Relaxed point defects in Sr3Ga4O9 (P-1)

Each is one defect in a periodic cell, named by the atoms that it adds and removes. Nearby atoms may have rearranged, and its site needn't be the most stable one. Unless it was free, the lattice is the bulk crystal's, which may come from another functional.

One interstitial O atom (Ga24O55Sr18, charge -2), loosely relaxed in r2SCAN:
97
Lattice="-8.9203 -7.7373 -0.0061 0.7408 -7.696 9.2726 -1.6747 7.7826 9.2763" pbc="T T T"
Ga -2.429 -1.304 1.732
Sr -7.832 -7.351 1.756
O -5.809 -5.825 1.844
O -8.793 -5.73 3.313
O -3.986 -3.622 3.307
O -8.09 -9.109 3.468
O -2.764 -0.869 3.529
Ga -4.242 -1.924 4.054
Sr -4.899 -6.01 4.214
Sr -2.81 1.617 4.308
Ga -1.661 -5.575 4.94
Sr -0.974 -1.924 4.973
Ga -8.426 -5.796 5.121
O -3.094 -6.85 5.744
O -8.586 -4.001 5.748
O -0.885 0.774 5.701
O -6.807 -6.282 5.753
O -4.665 1.437 5.829
O -6.217 -9.758 5.921
O -4.073 -1.963 5.89
O -1.98 -4.036 6.073
Ga -1.125 4.297 6.777
Ga -3.452 -3.374 6.908
O -2.313 2.914 6.996
O -4.601 -4.757 7.234
Ga -3.608 -6.312 7.407
O -0.219 -1.885 7.439
O -6.923 -1.798 7.385
Ga -1.392 1.357 7.399
Sr -7.106 -8.099 7.463
Sr -0.143 -4.409 7.636
Sr -4.874 -0.371 7.574
Sr -6.922 -4.333 7.651
Sr -4.614 3.431 7.718
O -8.653 -6.159 8.184
O -6.512 1.593 8.233
O -4.717 -7.543 8.259
O -2 -6.134 8.306
O -9.246 0.12 8.34
O -2.45 0.208 8.347
O -5.005 -10.512 8.475
Ga -3.75 -9.132 8.495
O -9.448 -2.954 8.45
O -3.064 -2.579 8.54
Ga -8.297 -1.502 8.536
Ga -1.576 -1.45 8.554
Ga -8.295 -6.224 10.001
Ga -1.605 -6.123 10.098
O -6.906 -4.984 10.107
O -0.392 -4.704 10.118
Ga -6.067 1.546 10.054
O -4.6 2.654 10.072
O -7.384 -7.868 10.168
O -0.607 -7.691 10.245
O -5.25 -0.158 10.162
O -3.407 -9.039 10.305
O -7.951 -1.536 10.352
O -1.19 -1.489 10.367
O -3.297 4.893 10.731
Sr -5.122 -10.987 10.92
Sr -5.002 -7.208 10.965
Sr -9.889 -3.358 11.03
Sr -3.001 -3.264 10.974
Sr -2.871 0.482 11.014
Ga -8.45 -9.005 11.138
O -9.67 -5.899 11.106
Ga -6.291 -1.304 11.126
O -2.959 -5.783 11.254
O -7.498 -10.56 11.506
O -5.354 -2.854 11.484
Ga -8.707 -11.915 11.78
Ga -6.513 -4.244 11.764
Ga -4.052 3.454 11.777
O -4.238 1.721 12.608
O -5.132 -9.077 12.725
O -5.81 -5.675 12.666
O -7.983 -3.652 12.723
O -1.244 -3.629 12.806
O -3.007 -1.37 12.78
O -6.766 -0.735 12.843
O -8.899 -8.459 12.872
O -2.456 3.555 12.97
Ga -8.164 -1.886 13.376
Ga -1.391 -1.849 13.438
Sr -9.01 -5.896 13.539
Sr -6.961 -9.279 14.267
Sr -4.846 -1.472 14.298
Ga -5.541 -5.719 14.48
O -6.995 -6.826 14.977
O -5.673 -3.951 15.145
O -1.855 1.489 15.086
O -1.085 -1.898 15.258
Ga -7.17 -3.409 16.101
O -8.357 -4.774 16.431
Ga -7.431 -6.355 16.73
O -4.049 -1.755 16.662
Sr -2.081 -0.251 16.798

One interstitial O atom (Ga24O55Sr18), loosely relaxed in r2SCAN:
97
Lattice="-8.9203 -7.7373 -0.0061 0.7408 -7.696 9.2726 -1.6747 7.7826 9.2763" pbc="T T T"
Sr -7.87 -7.341 1.731
O -5.886 -5.834 1.813
Ga -2.399 -1.299 1.819
O -1.488 -2.88 2.138
Ga -2.692 -4.23 2.427
O -8.995 -5.767 3.252
O -8.112 -9.161 3.443
O -4.175 -3.667 3.405
O -2.891 -0.775 3.542
Sr -4.935 -6.077 4.134
Ga -4.315 -1.903 4.078
Ga -8.646 -5.805 5.041
Sr -1.015 -1.625 5.004
O -7.119 -6.876 5.223
Ga -1.736 -5.75 5.152
O -3.148 -6.873 5.701
O -1.077 0.826 5.693
O -8.534 -4.114 5.787
O -1.882 -3.984 5.827
O -4.663 1.436 5.806
O -6.127 -9.71 5.902
O -4.012 -1.966 5.891
O -6.221 -6.107 6.175
Ga -3.336 -3.393 6.835
Ga -1.093 4.287 6.775
O -2.319 2.97 7.087
Ga -3.639 -6.351 7.426
O -4.471 -4.716 7.366
O -6.909 -1.771 7.351
O -0.164 -1.814 7.384
Ga -1.429 1.389 7.436
Sr -7.007 -8.113 7.529
Sr -4.857 -0.37 7.537
Sr -0.096 -4.337 7.586
Sr -4.668 3.375 7.61
Sr -6.847 -4.251 7.733
O -8.656 -6.167 8.16
O -1.925 -6.173 8.151
O -6.525 1.566 8.17
O -9.253 0.159 8.305
O -5.007 -10.521 8.439
O -4.609 -7.6 8.362
O -9.453 -2.871 8.427
O -2.457 0.214 8.388
Ga -3.673 -9.215 8.507
O -2.878 -2.645 8.461
Ga -8.272 -1.434 8.493
Ga -1.503 -1.411 8.534
Ga -8.324 -6.193 9.992
Ga -1.579 -6.17 9.962
O -0.337 -4.777 10.012
Ga -6.174 1.569 9.982
O -7.018 -4.878 10.112
O -4.87 2.894 10.052
O -7.374 -7.812 10.187
O -0.621 -7.788 10.166
O -5.216 -0.041 10.207
O -3.317 -9.25 10.322
O -7.918 -1.468 10.308
O -1.16 -1.48 10.352
Sr -5.183 -11.009 10.881
Sr -9.729 -3.292 10.895
Sr -3.013 -3.284 10.867
Sr -4.951 -7.268 10.972
Sr -2.793 0.461 11.032
Ga -8.421 -8.996 11.121
O -9.693 -5.81 11.119
O -2.937 -5.803 11.102
Ga -6.26 -1.267 11.095
O -5.34 -2.833 11.424
O -7.528 -10.583 11.476
Ga -8.77 -11.916 11.677
Ga -6.511 -4.207 11.757
O -5.794 -5.662 12.615
O -3.764 2.07 12.614
O -5.187 -9.068 12.714
O -7.993 -3.624 12.719
O -1.288 -3.607 12.72
O -8.9 -8.443 12.832
O -3.02 -1.313 12.8
O -6.733 -0.736 12.813
Ga -8.161 -1.838 13.378
Ga -1.393 -1.842 13.387
Sr -8.848 -5.988 13.512
Sr -2.166 -6.012 13.472
Sr -7.005 -9.322 14.254
Sr -4.883 -1.585 14.283
Ga -5.535 -5.744 14.433
O -6.971 -6.865 14.936
O -1.777 1.516 15.015
O -5.679 -3.972 15.086
O -0.947 -1.907 15.184
Ga -7.16 -3.402 16.056
O -8.355 -4.769 16.328
O -3.991 -1.806 16.638
Ga -7.445 -6.343 16.665
Sr -2.007 -0.296 16.743

One interstitial O atom (Ga24O55Sr18, charge +2), loosely relaxed in r2SCAN:
97
Lattice="-8.9203 -7.7373 -0.0061 0.7408 -7.696 9.2726 -1.6747 7.7826 9.2763" pbc="T T T"
Sr -7.908 -7.078 1.475
O -5.805 -5.822 1.829
Ga -2.409 -1.311 1.847
O -1.479 -2.884 2.216
Ga -2.682 -4.262 2.459
O -8.651 -8.894 3.178
O -8.838 -5.744 3.309
O -4.164 -3.669 3.42
O -2.96 -0.745 3.537
Ga -4.334 -1.915 4.096
Sr -4.94 -6.046 4.208
Sr -2.804 1.704 4.207
O -7.886 -8.729 4.327
Ga -8.509 -5.845 5.105
Ga -1.732 -5.81 5.157
Sr -1.276 -1.649 5.152
O -6.894 -6.551 5.598
O -3.125 -6.958 5.71
O -1.003 0.798 5.689
O -4.672 1.41 5.699
O -8.553 -4.093 5.807
O -1.89 -4.061 5.847
O -3.925 -1.983 5.896
O -5.893 -9.675 6.003
Ga -3.38 -3.495 6.812
Ga -1.136 4.265 6.751
O -4.588 -4.867 7.035
O -2.331 2.916 7.066
Ga -3.624 -6.419 7.423
O -0.2 -1.89 7.412
O -6.914 -1.827 7.4
Ga -1.433 1.338 7.416
Sr -7.101 -8.171 7.549
Sr -4.893 -0.375 7.495
Sr -0.084 -4.398 7.595
Sr -4.65 3.377 7.611
Sr -6.89 -4.302 7.675
O -8.67 -6.182 8.159
O -1.956 -6.142 8.174
O -6.509 1.609 8.151
O -2.48 0.133 8.323
O -9.241 0.17 8.251
O -4.652 -7.622 8.359
O -9.552 -2.802 8.392
O -4.924 -10.626 8.498
Ga -3.684 -9.233 8.536
O -2.914 -2.804 8.463
Ga -1.573 -1.506 8.536
Ga -8.293 -1.438 8.508
Ga -8.358 -6.198 9.99
Ga -1.563 -6.2 9.979
O -0.132 -4.988 10.039
Ga -6.121 1.581 9.964
O -0.648 -7.843 10.138
O -7.193 -4.746 10.074
O -5.229 -0.069 10.136
O -4.755 2.845 10.059
O -7.382 -7.791 10.188
O -1.188 -1.525 10.34
O -8.005 -1.399 10.349
O -3.333 -9.26 10.352
Sr -9.763 -3.351 10.765
Sr -5.189 -11.016 10.919
Sr -3.074 -3.277 10.909
Sr -4.936 -7.294 11.017
Sr -2.827 0.457 10.991
Ga -8.439 -9 11.092
O -9.73 -5.824 11.117
O -2.923 -5.788 11.105
Ga -6.297 -1.236 11.054
O -7.529 -10.574 11.435
O -5.415 -2.821 11.424
Ga -8.712 -11.949 11.69
Ga -6.607 -4.172 11.716
O -5.988 -5.667 12.565
O -3.787 2.022 12.633
O -1.271 -3.638 12.658
O -8.106 -3.511 12.695
O -3.009 -1.349 12.734
O -5.217 -9.086 12.767
O -8.909 -8.456 12.81
O -6.656 -0.698 12.81
Ga -1.383 -1.873 13.334
Sr -8.859 -6.024 13.5
Ga -7.873 -1.88 13.498
Sr -7.066 -9.349 14.274
Sr -4.776 -1.589 14.302
Ga -5.553 -5.76 14.358
O -6.946 -6.9 14.916
O -5.65 -3.996 15.033
O -1.773 1.456 15.021
O -1.035 -1.956 15.141
Ga -7.07 -3.457 16.113
O -8.331 -4.772 16.268
Ga -7.419 -6.348 16.623
O -3.997 -1.815 16.671
Sr -1.994 -0.347 16.755

One interstitial O atom (Ga24O55Sr18, charge -1, atomic moments summing to 0.8 μB), loosely relaxed in r2SCAN:
97
Lattice="-8.9203 -7.7373 -0.0061 0.7408 -7.696 9.2726 -1.6747 7.7826 9.2763" pbc="T T T"
Sr -7.84 -7.339 1.751
O -5.85 -5.836 1.863
Ga -2.428 -1.287 1.885
O -1.532 -2.879 2.175
Ga -2.74 -4.237 2.407
O -8.818 -5.745 3.325
O -8.038 -9.127 3.447
O -4.205 -3.65 3.397
O -2.881 -0.837 3.645
Ga -4.37 -1.906 4.096
Sr -4.917 -6.04 4.228
Sr -2.793 1.636 4.29
Ga -1.616 -5.552 5.017
Sr -0.922 -1.882 4.96
Ga -8.432 -5.801 5.128
O -3.023 -6.835 5.67
O -6.798 -6.287 5.733
O -0.888 0.764 5.694
O -8.592 -4.018 5.787
O -4.648 1.422 5.809
O -6.16 -9.734 5.898
O -4.357 -2.069 5.923
O -2.064 -3.983 6
Ga -1.135 4.297 6.794
Ga -3.527 -3.395 6.897
O -2.312 2.907 7.009
O -4.567 -4.849 7.277
Ga -3.528 -6.369 7.384
O -0.206 -1.86 7.41
O -6.969 -1.821 7.404
Ga -1.383 1.348 7.391
Sr -7.063 -8.104 7.468
Sr -0.097 -4.375 7.55
Sr -6.875 -4.344 7.622
Sr -4.902 -0.386 7.576
Sr -4.647 3.365 7.585
O -8.643 -6.151 8.169
O -1.896 -6.184 8.237
O -6.516 1.556 8.186
O -4.608 -7.602 8.257
O -9.248 0.148 8.333
O -5 -10.515 8.444
O -2.455 0.216 8.354
Ga -3.679 -9.206 8.508
O -9.598 -2.849 8.489
O -3.062 -2.573 8.494
Ga -8.327 -1.488 8.543
Ga -1.574 -1.445 8.519
Ga -8.284 -6.21 9.983
Ga -1.537 -6.172 10.04
Ga -6.164 1.585 10
O -4.905 2.956 10.006
O -6.901 -4.964 10.064
O -0.285 -4.796 10.066
O -7.374 -7.854 10.155
O -5.207 -0.023 10.212
O -3.325 -9.185 10.328
O -0.603 -7.798 10.256
O -7.914 -1.492 10.344
O -1.176 -1.508 10.332
Sr -5.191 -11.001 10.879
Sr -4.959 -7.236 10.932
Sr -2.974 -3.297 10.914
Sr -9.783 -3.342 11.029
Sr -2.779 0.445 11.043
Ga -8.436 -9.01 11.112
O -9.658 -5.853 11.095
Ga -6.245 -1.254 11.103
O -2.895 -5.829 11.186
O -5.299 -2.816 11.369
O -7.515 -10.574 11.483
Ga -8.703 -11.943 11.742
Ga -6.435 -4.217 11.693
O -5.75 -5.655 12.609
O -3.955 2.001 12.56
O -5.201 -9.031 12.66
O -7.887 -3.625 12.658
O -1.247 -3.636 12.748
O -8.897 -8.463 12.836
O -2.999 -1.361 12.765
O -6.696 -0.73 12.837
Ga -8.106 -1.888 13.356
Ga -1.377 -1.863 13.401
Sr -8.832 -5.929 13.508
O -1.724 3.423 13.743
Sr -6.972 -9.312 14.266
Sr -4.814 -1.513 14.303
Ga -5.512 -5.738 14.427
O -6.939 -6.862 14.952
O -5.668 -3.963 15.09
O -1.783 1.468 15.084
O -1.048 -1.906 15.215
Ga -7.154 -3.408 16.065
O -8.328 -4.778 16.391
Ga -7.434 -6.365 16.681
O -3.978 -1.811 16.666
Sr -2.003 -0.311 16.812

One interstitial O atom (Ga24O55Sr18, charge +1, atomic moments summing to 0.9 μB), loosely relaxed in r2SCAN:
97
Lattice="-8.9203 -7.7373 -0.0061 0.7408 -7.696 9.2726 -1.6747 7.7826 9.2763" pbc="T T T"
Sr -7.854 -7.312 1.699
O -5.841 -5.82 1.825
Ga -2.404 -1.282 1.811
O -1.468 -2.849 2.165
Ga -2.663 -4.214 2.412
O -8.96 -5.741 3.229
O -4.148 -3.649 3.388
O -8.091 -9.06 3.486
O -2.896 -0.753 3.53
Sr -4.749 -6.064 4.062
Ga -4.306 -1.891 4.071
O -7.034 -6.668 5.023
Ga -8.734 -5.733 5.016
Sr -1.033 -1.651 4.985
Ga -1.697 -5.773 5.14
O -3.088 -6.925 5.697
O -1.029 0.805 5.691
O -8.504 -4.106 5.827
O -1.869 -4.007 5.801
O -4.671 1.463 5.8
O -6.165 -9.682 5.904
O -3.961 -1.938 5.878
O -6.261 -6.383 6.147
Ga -3.338 -3.41 6.779
Ga -1.091 4.284 6.805
O -4.533 -4.775 7.094
O -2.276 2.927 7.088
Ga -3.614 -6.364 7.394
O -0.202 -1.854 7.391
O -6.898 -1.795 7.367
Sr -4.869 -0.358 7.519
Ga -1.394 1.343 7.45
Sr -0.104 -4.365 7.578
Sr -4.628 3.373 7.599
Sr -7.033 -8.335 7.749
Sr -6.845 -4.248 7.772
O -8.609 -6.233 8.159
O -1.942 -6.138 8.156
O -6.521 1.604 8.166
O -9.246 0.155 8.305
O -4.629 -7.547 8.362
O -9.435 -2.881 8.447
O -2.46 0.174 8.365
O -5.15 -10.389 8.45
Ga -3.709 -9.189 8.519
O -2.915 -2.737 8.45
Ga -1.556 -1.472 8.534
Ga -8.262 -1.434 8.504
Ga -8.325 -6.194 10.002
Ga -1.591 -6.157 9.969
O -0.345 -4.772 10.007
Ga -6.148 1.586 9.97
O -4.816 2.889 10.038
O -7.035 -4.863 10.116
O -7.377 -7.807 10.249
O -0.631 -7.773 10.153
O -5.211 -0.036 10.194
O -3.329 -9.245 10.325
O -7.92 -1.457 10.322
O -1.178 -1.499 10.347
Sr -5.195 -10.994 10.901
Sr -9.724 -3.283 10.895
Sr -3.021 -3.278 10.902
Sr -4.95 -7.262 11.015
Sr -2.794 0.455 11.028
Ga -8.453 -8.991 11.147
O -9.703 -5.802 11.111
O -2.949 -5.792 11.112
Ga -6.255 -1.251 11.095
O -5.351 -2.828 11.421
O -7.538 -10.567 11.482
Ga -8.781 -11.898 11.659
Ga -6.527 -4.191 11.761
O -5.838 -5.648 12.635
O -3.789 2.062 12.612
O -5.191 -9.073 12.734
O -8.012 -3.601 12.718
O -1.276 -3.628 12.752
O -3.024 -1.336 12.795
O -6.713 -0.724 12.822
O -8.927 -8.445 12.856
Ga -1.405 -1.856 13.41
Ga -8.147 -1.825 13.373
Sr -8.829 -5.988 13.509
Sr -2.184 -6.027 13.474
Sr -7.009 -9.301 14.265
Sr -4.874 -1.602 14.286
Ga -5.552 -5.72 14.451
O -6.965 -6.865 14.953
O -1.748 1.5 15.016
O -5.694 -3.95 15.12
O -0.982 -1.933 15.211
Ga -7.181 -3.375 16.067
O -8.353 -4.757 16.341
Ga -7.446 -6.332 16.674
O -4.029 -1.81 16.664
Sr -2.024 -0.294 16.752
